Relaxed structures: Sr0.5Ca0.5TiO3/NaNbO3 on AgNbO3(001)

Each layer is strained to the substrate's lattice, and an alloy is one ordered cell. In a superlattice, the layers' middles were held while the interfaces relaxed.

Bulk NaNbO3, strained in its (001) plane, started from a⁻a⁻c⁻ tilts (NaNbO3), relaxed in r2SCAN:
{"group": "Imma", "cell": {"a": 5.555, "b": 7.727, "c": 5.555}, "sites": [["Na", "4e", 0, 0.25, 0.9898], ["Nb", "4b", 0, 0, 0.5], ["O", "4e", 0, 0.25, 0.4217], ["O", "8g", 0.25, 0.0407, 0.75]]}

A superlattice of the two layers (6 Ca, 11 Na, 11 Nb, 72 O, 7 Sr and 13 Ti atoms), relaxed in r2SCAN:
120
Lattice="5.555 0 0 0 5.555 0 0 0 46.1691" pbc="T T T"
Nb 5.524 0.112 0.066
Ti 2.789 2.921 0.056
O 3.961 1.182 0.206
O 4.3 3.976 0.237
O 0.398 0.082 1.947
Na 5.504 2.728 1.918
O 2.421 2.8 1.941
Na 2.733 5.528 1.956
O 3.995 1.202 3.608
O 4.378 3.978 3.599
Nb 2.625 2.811 3.88
Nb 5.401 5.543 3.875
O 1.598 4.376 4.143
O 1.209 1.583 4.165
Na 2.697 0.156 5.828
O 3.169 2.708 5.812
Na 5.528 2.879 5.834
O 5.162 5.488 5.813
O 1.238 1.538 7.463
O 1.54 4.315 7.463
Nb 0 0 7.746
Nb 2.777 2.777 7.746
O 4.015 1.24 8.028
O 4.317 4.017 8.028
O 0.397 0.061 9.682
Na 5.523 2.666 9.682
O 2.381 2.839 9.682
Na 2.809 5.444 9.682
O 4.015 1.24 11.336
O 4.317 4.017 11.336
Nb 0 0 11.619
Nb 2.777 2.777 11.619
O 1.238 1.538 11.901
O 1.54 4.315 11.901
Na 2.746 0.111 13.555
O 3.174 2.716 13.555
Na 0.032 2.889 13.555
O 5.158 5.494 13.555
O 1.17 1.588 15.187
O 1.565 4.36 15.24
Nb 0.138 0.022 15.454
Nb 2.924 2.738 15.516
O 3.927 1.16 15.744
O 4.355 3.951 15.775
O 0.332 0.165 17.412
Na 0.032 2.599 17.407
O 2.395 2.812 17.417
Na 2.838 5.342 17.414
O 4.391 3.961 19.048
O 3.931 1.159 19.199
Nb 0.005 5.4 19.338
Nb 2.727 2.644 19.365
O 1.643 4.415 19.476
O 1.189 1.6 19.664
O 3.073 2.888 21.269
O 5.322 5.437 21.275
Sr 2.783 5.504 21.415
Na 5.485 2.656 21.493
O 1.388 1.43 22.979
Ti 2.744 2.656 23.242
O 1.443 4.225 23.174
Ti 5.553 5.429 23.26
O 4.134 1.37 23.353
O 4.239 4.136 23.514
O 0.245 0.195 25.142
O 2.448 2.648 25.144
Ca 0.01 2.66 25.077
Sr 2.786 5.501 25.141
O 4.31 3.958 26.73
O 4.027 1.217 26.959
Ti 2.824 2.861 27.043
Ti 0.015 0.095 27.068
O 1.525 4.268 27.162
O 1.206 1.508 27.36
Sr 2.759 0.091 28.965
Ca 0.009 2.926 28.958
O 3.108 2.874 28.959
O 5.294 5.322 28.959
O 1.252 1.527 30.563
O 1.499 4.277 30.767
Ti 0 0 30.866
Ti 2.777 2.777 30.866
O 4.056 1.278 30.964
O 4.303 4.028 31.168
O 0.251 0.208 32.778
Ca 0.011 2.669 32.778
O 2.452 2.662 32.778
Sr 2.799 5.492 32.778
O 4.303 4.028 34.389
O 4.056 1.278 34.593
Ti 0 0 34.691
Ti 2.777 2.777 34.691
O 1.499 4.277 34.79
O 1.252 1.527 34.994
Sr 2.756 0.063 36.604
O 3.103 2.893 36.604
Ca 5.544 2.886 36.604
O 5.304 5.347 36.604
O 1.281 1.546 38.214
O 1.519 4.285 38.402
Ti 2.69 2.766 38.513
Ti 5.482 5.519 38.527
O 4.089 1.288 38.632
O 4.33 4.052 38.821
O 0.278 0.181 40.431
O 2.44 2.683 40.432
Ca 5.548 2.672 40.409
Sr 2.778 5.505 40.418
O 4.31 3.979 42.044
O 4.035 1.232 42.186
Ti 0 0.125 42.337
Ti 2.82 2.883 42.361
O 1.527 4.277 42.506
O 1.199 1.529 42.639
Ca 0.033 3.014 44.22
O 5.247 5.378 44.249
Sr 2.748 0.169 44.253
O 3.144 2.783 44.26
O 1.172 1.544 45.832
O 1.512 4.264 45.927
